Relaxed structures from a DFT study of S at the asymmetric 82° grain boundary (-1 3 -2)/(-1 0 1) in C54 TiSi2

They can include metastable forms and reference structures, such as a clean host or a free molecule. Learned potentials proposed many of the starting structures, and made any amorphous part.

The guest in the perfect crystal (SSi96Ti48), relaxed in r2SCAN:
145
Lattice="12.6842 0 0 5.9324 12.5747 0 -0.2075 6.6507 12.6045" pbc="T T T"
Si 8.404 1.777 0.048
Si 16.47 10.268 0.02
Si 6.704 5.583 0.35
Si 12.481 3.98 0.446
Si 10.25 8.182 0.414
Si 8.01 12.38 0.426
Ti 6.151 3.187 0.589
Ti 3.879 7.485 0.567
Ti 14.323 11.65 0.572
Ti 12.488 1.259 0.964
Ti 10.237 5.434 0.97
Ti 8.039 9.677 1.006
Si 3.908 4.733 1.123
Si 14.316 8.921 1.117
Si 12.075 13.087 1.112
Si 10.25 2.696 1.508
Si 5.743 11.175 1.51
Si 3.886 2.105 1.623
Si 14.322 6.305 1.62
Si 8.109 7.044 1.556
Si 12.084 10.488 1.617
Si 16.156 12.684 2.014
Ti 1.651 3.579 2.149
Si 8 4.211 2.064
Ti 12.079 7.764 2.148
Ti 9.828 11.95 2.148
Si 5.705 8.408 2.157
Ti 7.98 1.549 2.546
Ti 16.168 9.95 2.544
Ti 5.734 5.749 2.59
Si 12.081 5.037 2.682
Si 9.85 9.228 2.699
Si 7.584 13.437 2.655
Si 5.718 3.004 3.092
Si 3.468 7.204 3.085
Si 13.917 11.401 3.073
Si 12.087 2.418 3.196
Si 9.86 6.586 3.214
Si 7.573 10.8 3.206
Si 3.481 4.588 3.594
Si 13.919 8.782 3.589
Si 11.662 12.969 3.588
Ti 9.838 3.881 3.731
Ti 5.311 12.268 3.724
Ti 7.593 8.084 3.768
Ti 13.916 6.055 4.122
Ti 11.677 10.247 4.119
Ti 9.417 14.436 4.12
Si 7.584 5.354 4.268
Si 5.309 9.573 4.284
Si 15.753 13.733 4.26
Si 9.424 11.707 4.643
Si 1.236 3.33 4.651
Si 11.682 7.527 4.655
Si 7.573 2.726 4.769
Si 5.327 6.929 4.791
Si 15.751 11.115 4.763
Si 7.197 13.223 5.081
Si 11.671 4.905 5.163
Si 9.434 9.091 5.167
Ti 5.326 4.197 5.304
Ti 3.076 8.388 5.303
Ti 13.508 12.577 5.294
Ti 9.419 6.368 5.699
Ti 7.169 10.552 5.693
Ti 17.589 14.749 5.684
Si 3.073 5.662 5.831
Si 13.51 9.853 5.829
Si 11.259 14.042 5.828
Si 9.395 3.634 6.22
Si 7.168 7.826 6.244
Si 4.914 12.022 6.225
Si 13.512 7.229 6.342
Si 11.247 11.406 6.335
Si 9.036 15.639 6.342
Si 7.164 5.209 6.741
Si 4.914 9.397 6.748
Si 15.351 13.588 6.746
Ti 0.824 4.499 6.879
Ti 11.262 8.692 6.875
Ti 9.001 12.883 6.861
Si 6.852 14.353 7.183
Ti 4.913 6.675 7.274
Ti 15.35 10.857 7.254
Ti 13.095 15.059 7.27
Si 11.264 5.98 7.406
Si 9.015 10.156 7.387
Si 2.668 8.142 7.8
Si 13.039 12.363 7.76
Si 10.853 16.537 7.8
Si 9.008 7.531 7.92
Si 6.766 11.713 7.902
Si 17.165 15.995 7.875
Si 2.671 5.533 8.301
Si 13.098 9.713 8.307
Si 10.836 13.906 8.297
Ti 9.008 4.811 8.447
Ti 6.753 9 8.454
Ti 4.545 13.222 8.452
Ti 13.101 7.015 8.841
Ti 10.846 11.167 8.836
Ti 8.549 15.357 8.856
Si 6.755 6.276 8.98
Si 4.502 10.466 8.981
Si 14.945 14.657 8.992
Si 10.849 8.444 9.371
Si 14.768 11.961 9.423
Si 8.663 12.547 9.364
Si 6.348 16.937 9.37
Si 4.508 7.849 9.492
Si 12.672 16.219 9.487
S 6.397 14.394 9.62
Si 8.626 9.973 9.841
Si 10.836 5.851 9.882
Ti 2.255 9.306 10.027
Ti 12.669 13.507 10.015
Ti 10.433 17.697 10.022
Ti 8.598 7.284 10.414
Ti 6.35 11.487 10.425
Ti 16.839 15.654 10.404
Si 2.266 6.598 10.544
Si 10.424 14.971 10.542
Si 12.663 10.756 10.563
Si 3.757 12.761 10.848
Si 6.353 8.721 10.945
Si 14.487 17.152 10.925
Si 12.694 8.176 11.07
Si 10.46 12.34 11.075
Si 8.198 16.609 11.094
Si 6.346 6.129 11.46
Si 4.112 10.3 11.486
Si 14.501 14.533 11.461
Ti 10.448 9.598 11.604
Si 5.607 13.747 11.567
Ti 8.165 13.81 11.557
Ti 5.936 18.073 11.589
Ti 4.105 7.601 11.995
Ti 14.502 11.765 12.004
Ti 12.278 15.974 11.987
Si 10.435 6.901 12.136
Si 8.301 10.942 12.066
Si 1.849 9.06 12.529
Si 12.274 13.248 12.525
Si 5.737 15.775 12.52
Si 10.055 17.449 12.525

The guest in the perfect crystal (SSi96Ti48), relaxed in r2SCAN:
145
Lattice="12.6842 0 0 5.9324 12.5747 0 -0.2075 6.6507 12.6045" pbc="T T T"
Si 16.556 10.182 0.035
Si 8.383 1.795 0.053
Si 6.137 6.008 0.094
Si 7.996 12.311 0.388
Si 12.481 3.978 0.451
Si 10.251 8.171 0.468
Ti 6.137 3.273 0.589
Ti 3.885 7.462 0.59
Ti 14.305 11.64 0.565
Ti 12.457 1.246 0.951
Ti 10.233 5.442 0.997
Ti 7.983 9.627 0.989
Si 3.88 4.736 1.126
Si 14.314 8.918 1.118
Si 12.063 13.113 1.112
Si 10.215 2.711 1.509
Si 7.979 6.904 1.547
Si 5.722 11.088 1.475
Si 3.894 2.123 1.613
Si 14.323 6.296 1.638
Si 12.048 10.476 1.623
Si 7.972 4.28 2.031
Si 5.726 8.468 2.038
Si 16.125 12.661 1.992
Ti 9.812 11.953 2.149
Ti 1.631 3.574 2.168
Ti 12.071 7.76 2.171
Ti 7.965 1.561 2.549
Ti 16.153 9.931 2.526
Si 7.64 13.454 2.492
Ti 5.721 5.746 2.569
Si 12.07 5.029 2.697
Si 9.822 9.233 2.685
Si 13.846 11.434 3.042
Si 5.719 3.027 3.083
Si 3.475 7.215 3.089
Si 12.06 2.416 3.193
Si 9.819 6.604 3.215
Si 7.553 10.807 3.199
Si 3.473 4.594 3.599
Si 13.906 8.778 3.597
Ti 5.278 12.251 3.649
Si 11.646 12.979 3.588
Ti 9.815 3.877 3.727
Ti 7.561 8.079 3.742
Ti 13.906 6.053 4.135
Ti 11.652 10.243 4.127
Ti 9.4 14.447 4.125
Si 7.566 5.351 4.268
Si 5.31 9.542 4.261
Si 15.743 13.721 4.254
Si 1.225 3.315 4.685
Si 11.659 7.513 4.663
Si 15.566 11.026 4.697
Si 9.422 11.691 4.664
Si 7.544 2.713 4.769
Si 5.316 6.928 4.78
Si 7.242 13.296 4.809
Si 9.421 9.072 5.133
Si 11.648 4.888 5.164
Ti 5.309 4.189 5.311
Ti 3.07 8.387 5.314
Ti 13.481 12.576 5.304
Ti 9.405 6.362 5.706
Ti 7.131 10.627 5.726
Ti 17.629 14.677 5.724
Si 3.079 5.665 5.833
Si 13.482 9.838 5.845
Si 11.242 14.035 5.841
Si 4.614 11.895 6.037
Si 9.36 3.634 6.199
Si 7.157 7.83 6.231
Si 13.51 7.249 6.349
Si 11.257 11.418 6.357
Si 8.994 15.611 6.386
Si 7.15 5.21 6.74
Si 4.917 9.421 6.769
Si 15.322 13.611 6.751
Ti 0.819 4.564 6.868
Ti 11.253 8.681 6.883
S 6.476 12.891 6.926
Ti 8.972 12.865 6.906
Ti 4.914 6.68 7.279
Si 9.107 10.052 7.347
Ti 15.341 10.857 7.281
Ti 13.09 15.052 7.275
Si 11.246 5.975 7.413
Si 2.661 8.141 7.812
Si 13.088 12.323 7.813
Si 10.854 16.525 7.808
Si 8.998 7.516 7.934
Si 6.476 14.918 7.908
Si 17.03 15.998 7.901
Si 2.683 5.532 8.313
Si 13.088 9.709 8.328
Si 7.317 11.325 8.302
Si 10.857 13.912 8.316
Ti 8.986 4.806 8.451
Ti 6.743 8.929 8.483
Ti 4.524 13.203 8.454
Ti 13.09 6.984 8.847
Ti 10.842 11.167 8.866
Ti 8.641 15.397 8.907
Si 6.739 6.242 8.998
Si 4.517 10.465 9.021
Si 14.92 14.65 9.003
Si 10.848 8.427 9.391
Si 6.365 16.927 9.404
Si 4.486 7.835 9.51
Si 14.93 12.028 9.51
Si 8.715 12.786 9.484
Si 12.681 16.214 9.505
Si 10.821 5.832 9.893
Ti 2.252 9.307 10.035
Si 8.598 9.933 9.968
Ti 12.688 13.488 10.043
Ti 10.429 17.674 10.038
Si 6.325 14.098 10.094
Ti 8.578 7.278 10.428
Ti 16.78 15.667 10.427
Si 2.255 6.587 10.544
Ti 6.337 11.462 10.518
Si 12.688 10.764 10.573
Si 10.455 14.952 10.601
Si 14.518 17.126 10.948
Si 6.319 8.726 10.986
Si 4.074 12.925 10.974
Si 12.688 8.147 11.075
Si 10.474 12.31 11.119
Si 8.179 16.524 11.107
Si 6.327 6.12 11.472
Si 4.077 10.311 11.493
Si 14.525 14.509 11.48
Ti 10.443 9.605 11.62
Ti 5.914 17.996 11.602
Ti 8.208 13.813 11.69
Ti 4.082 7.586 12.007
Ti 14.522 11.785 12.013
Ti 12.284 15.974 12.01
Si 10.415 6.878 12.134
Si 8.197 11.083 12.173
Si 5.916 15.305 12.18
Si 1.834 9.061 12.534
Si 10.028 17.437 12.535
Si 12.288 13.253 12.553
